Relaxed surfaces of Ag4CuF5 (I4/m)

Miller indices refer to the conventional cell with roughly a = 8.6 Å, c = 3.8 Å. A slab's termination, or an adsorbate's site, needn't be the most stable one. Unless it was free, the lattice is the bulk crystal's, which may come from another functional.

A (110) slab (16 Ag, 4 Cu and 20 F atoms, net moment 0.1 μB), relaxed in RPBE with the first 22 atoms held:
40
Lattice="6.4381 0 0 -2.2832 7.3177 0 0 0 28.0166" pbc="T T F"
Ag 4.196 1.309 10.869
Ag 3.055 4.968 10.869
Ag 1.4 0.437 11.265
Ag 0.258 4.096 11.265
F -0.27 1.924 12.18
F -1.412 5.583 12.18
Ag 2.439 2.768 12.666
Ag 1.297 6.427 12.666
F 3.759 1.173 14.008
F 2.618 4.832 14.008
Cu 5.596 1.746 14.471
F 5.025 3.576 14.471
Cu 4.454 5.405 14.471
F 3.883 7.234 14.471
F 0.994 2.319 14.934
F -0.148 5.978 14.934
Ag 2.315 0.724 16.276
Ag 1.173 4.383 16.276
F 5.023 1.568 16.763
F 3.882 5.227 16.763
Ag 3.354 3.055 17.677
Ag 2.212 6.714 17.677
F 3.838 2.854 7.378
F 4.69 5.426 7.705
F 2.294 0.301 7.772
Cu -0.983 3.611 7.826
F -0.026 1.847 7.947
Cu -1.857 7.293 8.038
F 0.719 4.355 8.301
Ag 2.249 2.545 9.095
Ag 0.841 6.327 9.538
F 3.34 7.042 9.544
F 4.709 3.469 10.101
Ag 0.472 2.121 18.101
Ag -0.609 5.861 18.105
F -1.099 3.709 18.92
F 4.13 7.267 18.982
Ag 2.725 0.824 19.364
Ag 1.539 4.529 19.355
F 2.209 2.7 20.449

A (110) slab with N added as an adsorbate (16 Ag, 4 Cu, 20 F and 1 N atoms, net moment 1 μB), relaxed in RPBE with the first 31 atoms held:
41
Lattice="6.4381 0 0 -2.2832 7.3177 0 0 0 28.0166" pbc="T T F"
F 3.838 2.854 6.128
F 2.294 0.301 6.522
F 4.69 5.426 6.455
Cu -0.983 3.611 6.576
F -0.026 1.847 6.697
Cu -1.857 7.293 6.788
F 0.719 4.355 7.051
Ag 2.249 2.545 7.845
Ag 0.841 6.327 8.288
F 3.34 7.042 8.294
F 4.709 3.469 8.851
Ag 4.196 1.309 9.619
Ag 3.055 4.968 9.619
Ag 1.4 0.437 10.015
Ag 0.258 4.096 10.015
F -0.27 1.924 10.93
F -1.412 5.583 10.93
Ag 2.439 2.768 11.416
Ag 1.297 6.427 11.416
F 3.759 1.173 12.758
F 2.618 4.832 12.758
Cu 5.596 1.746 13.221
F 5.025 3.576 13.221
Cu 4.454 5.405 13.221
F 3.883 7.234 13.221
F 0.994 2.319 13.684
F -0.148 5.978 13.684
Ag 2.315 0.724 15.026
Ag 1.173 4.383 15.026
F 5.023 1.568 15.513
F 3.882 5.227 15.513
Ag 3.236 3.019 16.702
Ag -0.772 5.699 16.739
Ag 2.034 7.147 16.727
Ag 0.468 2.266 16.873
F -0.025 0.096 17.727
F 5.138 3.596 17.828
N 0.793 6.141 18.037
Ag 2.434 0.712 18.743
Ag 1.437 4.31 18.685
F 2 2.565 19.763

A (110) slab (16 Ag, 4 Cu and 20 F atoms), relaxed in RPBE with the first 31 atoms held:
40
Lattice="6.4381 0 0 -2.2832 7.3177 0 0 0 28.0166" pbc="T T F"
F 3.838 2.854 6.128
F 2.294 0.301 6.522
F 4.69 5.426 6.455
Cu -0.983 3.611 6.576
F -0.026 1.847 6.697
Cu -1.857 7.293 6.788
F 0.719 4.355 7.051
Ag 2.249 2.545 7.845
Ag 0.841 6.327 8.288
F 3.34 7.042 8.294
F 4.709 3.469 8.851
Ag 4.196 1.309 9.619
Ag 3.055 4.968 9.619
Ag 1.4 0.437 10.015
Ag 0.258 4.096 10.015
F -0.27 1.924 10.93
F -1.412 5.583 10.93
Ag 2.439 2.768 11.416
Ag 1.297 6.427 11.416
F 3.759 1.173 12.758
F 2.618 4.832 12.758
Cu 5.596 1.746 13.221
F 5.025 3.576 13.221
Cu 4.454 5.405 13.221
F 3.883 7.234 13.221
F 0.994 2.319 13.684
F -0.148 5.978 13.684
Ag 2.315 0.724 15.026
Ag 1.173 4.383 15.026
F 5.023 1.568 15.513
F 3.882 5.227 15.513
Ag 3.451 3.106 16.412
Ag 2.217 6.695 16.543
Ag 0.503 2.095 16.821
Ag -0.573 5.905 16.89
F -1.011 3.729 17.682
F 4.136 7.267 17.758
Ag 2.761 0.907 18.126
Ag 1.558 4.462 18.123
F 2.234 2.7 19.293

A (110) slab with H added as an adsorbate (16 Ag, 4 Cu, 20 F and 1 H atoms), relaxed in RPBE with the first 31 atoms held:
41
Lattice="6.4381 0 0 -2.2832 7.3177 0 0 0 28.0166" pbc="T T F"
F 3.838 2.854 6.128
F 2.294 0.301 6.522
F 4.69 5.426 6.455
Cu -0.983 3.611 6.576
F -0.026 1.847 6.697
Cu -1.857 7.293 6.788
F 0.719 4.355 7.051
Ag 2.249 2.545 7.845
Ag 0.841 6.327 8.288
F 3.34 7.042 8.294
F 4.709 3.469 8.851
Ag 4.196 1.309 9.619
Ag 3.055 4.968 9.619
Ag 1.4 0.437 10.015
Ag 0.258 4.096 10.015
F -0.27 1.924 10.93
F -1.412 5.583 10.93
Ag 2.439 2.768 11.416
Ag 1.297 6.427 11.416
F 3.759 1.173 12.758
F 2.618 4.832 12.758
Cu 5.596 1.746 13.221
F 5.025 3.576 13.221
Cu 4.454 5.405 13.221
F 3.883 7.234 13.221
F 0.994 2.319 13.684
F -0.148 5.978 13.684
Ag 2.315 0.724 15.026
Ag 1.173 4.383 15.026
F 5.023 1.568 15.513
F 3.882 5.227 15.513
Ag 3.339 3.058 16.199
Ag 2.185 6.691 16.571
Ag 0.486 2.119 16.727
Ag -0.592 5.882 16.876
F 4.14 7.315 17.747
Ag 1.564 4.37 18.036
Ag 2.699 0.981 18.083
F 5.161 3.677 18.719
H 4.25 3.388 19.065
F 2.963 2.971 19.35

A (110) slab with H added as an adsorbate (16 Ag, 4 Cu, 20 F and 1 H atoms, net moment 0.5 μB), relaxed in RPBE with the first 29 atoms held:
41
Lattice="6.4381 0 0 -2.2832 7.3177 0 0 0 28.0166" pbc="T T F"
F 2.209 2.7 6.317
Ag 2.725 0.824 7.402
Ag 1.539 4.529 7.412
F -1.099 3.709 7.846
F 4.13 7.267 7.785
Ag 0.472 2.121 8.666
Ag -0.609 5.861 8.662
Ag 3.354 3.055 9.089
Ag 2.212 6.714 9.089
F 5.023 1.568 10.004
F 3.882 5.227 10.004
Ag 2.315 0.724 10.491
Ag 1.173 4.383 10.491
F 0.994 2.319 11.833
F -0.148 5.978 11.833
Cu 5.596 1.746 12.295
F 5.025 3.576 12.295
Cu 4.454 5.405 12.295
F 3.883 7.234 12.295
F 3.759 1.173 12.758
F 2.618 4.832 12.758
Ag 2.439 2.768 14.1
Ag 1.297 6.427 14.1
F -0.27 1.924 14.587
F -1.412 5.583 14.587
Ag 1.4 0.437 15.502
Ag 0.258 4.096 15.502
Ag 4.196 1.309 15.898
Ag 3.055 4.968 15.898
F 4.721 3.472 16.918
F 3.663 7.063 17.144
Ag 1.99 2.632 17.248
Ag 0.896 6.34 17.202
F 0.801 4.413 18.538
F 3.034 1.036 18.989
Cu -1.995 7.292 18.981
F 0.076 1.863 19.051
Cu -0.85 3.667 19.174
H 3.557 1.842 19.489
F -1.563 5.526 19.468
F 4.073 2.846 20.003

A (110) slab with OH added as an adsorbate (16 Ag, 4 Cu, 20 F, 1 H and 1 O atoms), relaxed in RPBE with the first 31 atoms held:
42
Lattice="6.4381 0 0 -2.2832 7.3177 0 0 0 28.0166" pbc="T T F"
F 3.838 2.854 6.128
F 2.294 0.301 6.522
F 4.69 5.426 6.455
Cu -0.983 3.611 6.576
F -0.026 1.847 6.697
Cu -1.857 7.293 6.788
F 0.719 4.355 7.051
Ag 2.249 2.545 7.845
Ag 0.841 6.327 8.288
F 3.34 7.042 8.294
F 4.709 3.469 8.851
Ag 4.196 1.309 9.619
Ag 3.055 4.968 9.619
Ag 1.4 0.437 10.015
Ag 0.258 4.096 10.015
F -0.27 1.924 10.93
F -1.412 5.583 10.93
Ag 2.439 2.768 11.416
Ag 1.297 6.427 11.416
F 3.759 1.173 12.758
F 2.618 4.832 12.758
Cu 5.596 1.746 13.221
F 5.025 3.576 13.221
Cu 4.454 5.405 13.221
F 3.883 7.234 13.221
F 0.994 2.319 13.684
F -0.148 5.978 13.684
Ag 2.315 0.724 15.026
Ag 1.173 4.383 15.026
F 5.023 1.568 15.513
F 3.882 5.227 15.513
Ag 2.273 6.732 16.353
Ag 3.331 3.054 16.459
Ag -0.462 5.468 17.028
Ag 0.515 2.614 17.147
F 1.258 0.38 17.235
F 5.004 3.603 18.078
Ag 1.981 4.777 18.505
O 2.297 7.019 18.78
H 3.234 7.234 18.927
Ag 3.299 1.392 19.15
F 1.841 2.872 19.653

A (110) slab with OH added as an adsorbate (16 Ag, 4 Cu, 20 F, 1 H and 1 O atoms, net moment 0.2 μB), relaxed in RPBE with the first 29 atoms held:
42
Lattice="6.4381 0 0 -2.2832 7.3177 0 0 0 28.0166" pbc="T T F"
F 2.209 2.7 6.317
Ag 2.725 0.824 7.402
Ag 1.539 4.529 7.412
F -1.099 3.709 7.846
F 4.13 7.267 7.785
Ag 0.472 2.121 8.666
Ag -0.609 5.861 8.662
Ag 3.354 3.055 9.089
Ag 2.212 6.714 9.089
F 5.023 1.568 10.004
F 3.882 5.227 10.004
Ag 2.315 0.724 10.491
Ag 1.173 4.383 10.491
F 0.994 2.319 11.833
F -0.148 5.978 11.833
Cu 5.596 1.746 12.295
F 5.025 3.576 12.295
Cu 4.454 5.405 12.295
F 3.883 7.234 12.295
F 3.759 1.173 12.758
F 2.618 4.832 12.758
Ag 2.439 2.768 14.1
Ag 1.297 6.427 14.1
F -0.27 1.924 14.587
F -1.412 5.583 14.587
Ag 1.4 0.437 15.502
Ag 0.258 4.096 15.502
Ag 4.196 1.309 15.898
Ag 3.055 4.968 15.898
F 4.623 3.433 16.707
F 3.818 7.024 16.945
Ag 0.886 6.32 17.28
F 1.26 1.662 17.732
Cu 6.001 1.014 18.367
O 4.221 0.474 18.634
Ag 1.798 3.809 18.633
F -0.215 5.048 19.09
H 3.749 1.162 19.162
F 3.538 5.214 19.349
Cu 4.816 3.894 19.577
F -0.385 2.429 19.699
F 3.438 2.71 20.022

A (110) slab with O added as an adsorbate (16 Ag, 4 Cu, 20 F and 1 O atoms, net moment 0.1 μB), relaxed in RPBE with the first 31 atoms held:
41
Lattice="6.4381 0 0 -2.2832 7.3177 0 0 0 28.0166" pbc="T T F"
F 3.838 2.854 6.128
F 2.294 0.301 6.522
F 4.69 5.426 6.455
Cu -0.983 3.611 6.576
F -0.026 1.847 6.697
Cu -1.857 7.293 6.788
F 0.719 4.355 7.051
Ag 2.249 2.545 7.845
Ag 0.841 6.327 8.288
F 3.34 7.042 8.294
F 4.709 3.469 8.851
Ag 4.196 1.309 9.619
Ag 3.055 4.968 9.619
Ag 1.4 0.437 10.015
Ag 0.258 4.096 10.015
F -0.27 1.924 10.93
F -1.412 5.583 10.93
Ag 2.439 2.768 11.416
Ag 1.297 6.427 11.416
F 3.759 1.173 12.758
F 2.618 4.832 12.758
Cu 5.596 1.746 13.221
F 5.025 3.576 13.221
Cu 4.454 5.405 13.221
F 3.883 7.234 13.221
F 0.994 2.319 13.684
F -0.148 5.978 13.684
Ag 2.315 0.724 15.026
Ag 1.173 4.383 15.026
F 5.023 1.568 15.513
F 3.882 5.227 15.513
Ag 3.134 3.059 16.629
Ag 2.191 7.104 16.656
Ag -0.688 5.498 16.848
F 0.991 0.543 17.099
Ag 0.217 2.667 17.111
F 4.78 3.501 18.137
O 1.041 6.068 18.136
Ag 1.721 4.263 18.93
Ag 2.818 0.707 18.983
F 2.192 2.513 20.009

A (110) slab with O2H added as an adsorbate (16 Ag, 4 Cu, 20 F, 1 H and 2 O atoms, net moment 1.3 μB), relaxed in RPBE with the first 29 atoms held:
43
Lattice="6.4381 0 0 -2.2832 7.3177 0 0 0 28.0166" pbc="T T F"
F 2.209 2.7 6.317
Ag 2.725 0.824 7.402
Ag 1.539 4.529 7.412
F -1.099 3.709 7.846
F 4.13 7.267 7.785
Ag 0.472 2.121 8.666
Ag -0.609 5.861 8.662
Ag 3.354 3.055 9.089
Ag 2.212 6.714 9.089
F 5.023 1.568 10.004
F 3.882 5.227 10.004
Ag 2.315 0.724 10.491
Ag 1.173 4.383 10.491
F 0.994 2.319 11.833
F -0.148 5.978 11.833
Cu 5.596 1.746 12.295
F 5.025 3.576 12.295
Cu 4.454 5.405 12.295
F 3.883 7.234 12.295
F 3.759 1.173 12.758
F 2.618 4.832 12.758
Ag 2.439 2.768 14.1
Ag 1.297 6.427 14.1
F -0.27 1.924 14.587
F -1.412 5.583 14.587
Ag 1.4 0.437 15.502
Ag 0.258 4.096 15.502
Ag 4.196 1.309 15.898
Ag 3.055 4.968 15.898
F 4.723 3.474 17.025
F 3.555 7.141 16.971
Ag 2.02 2.638 17.232
Ag 0.886 6.3 17.192
F 2.002 0.574 18.54
F 0.914 4.351 18.549
Cu -0.861 3.767 19.125
Cu 0.262 0.09 19.281
F -0.225 1.931 19.325
F -1.534 5.554 19.397
F 3.897 2.934 20.206
H 4.129 2.013 20.403
O 2.905 6.894 20.42
O 4.355 0.416 20.896

A (110) slab with O2H added as an adsorbate (16 Ag, 4 Cu, 20 F, 1 H and 2 O atoms, net moment 1 μB), relaxed in RPBE with the first 31 atoms held:
43
Lattice="6.4381 0 0 -2.2832 7.3177 0 0 0 28.0166" pbc="T T F"
F 3.838 2.854 6.128
F 2.294 0.301 6.522
F 4.69 5.426 6.455
Cu -0.983 3.611 6.576
F -0.026 1.847 6.697
Cu -1.857 7.293 6.788
F 0.719 4.355 7.051
Ag 2.249 2.545 7.845
Ag 0.841 6.327 8.288
F 3.34 7.042 8.294
F 4.709 3.469 8.851
Ag 4.196 1.309 9.619
Ag 3.055 4.968 9.619
Ag 1.4 0.437 10.015
Ag 0.258 4.096 10.015
F -0.27 1.924 10.93
F -1.412 5.583 10.93
Ag 2.439 2.768 11.416
Ag 1.297 6.427 11.416
F 3.759 1.173 12.758
F 2.618 4.832 12.758
Cu 5.596 1.746 13.221
F 5.025 3.576 13.221
Cu 4.454 5.405 13.221
F 3.883 7.234 13.221
F 0.994 2.319 13.684
F -0.148 5.978 13.684
Ag 2.315 0.724 15.026
Ag 1.173 4.383 15.026
F 5.023 1.568 15.513
F 3.882 5.227 15.513
Ag 2.195 6.701 16.399
Ag 3.392 3.077 16.469
Ag 0.545 2.127 16.839
Ag -0.611 5.869 16.816
F -1.021 3.719 17.647
F 4.037 7.252 18.015
Ag 2.77 0.795 18.13
Ag 1.542 4.594 18.201
F 2.212 2.685 19.18
H 3.422 7.101 19.256
O 1.654 6.59 19.848
O 2.898 6.958 20.178
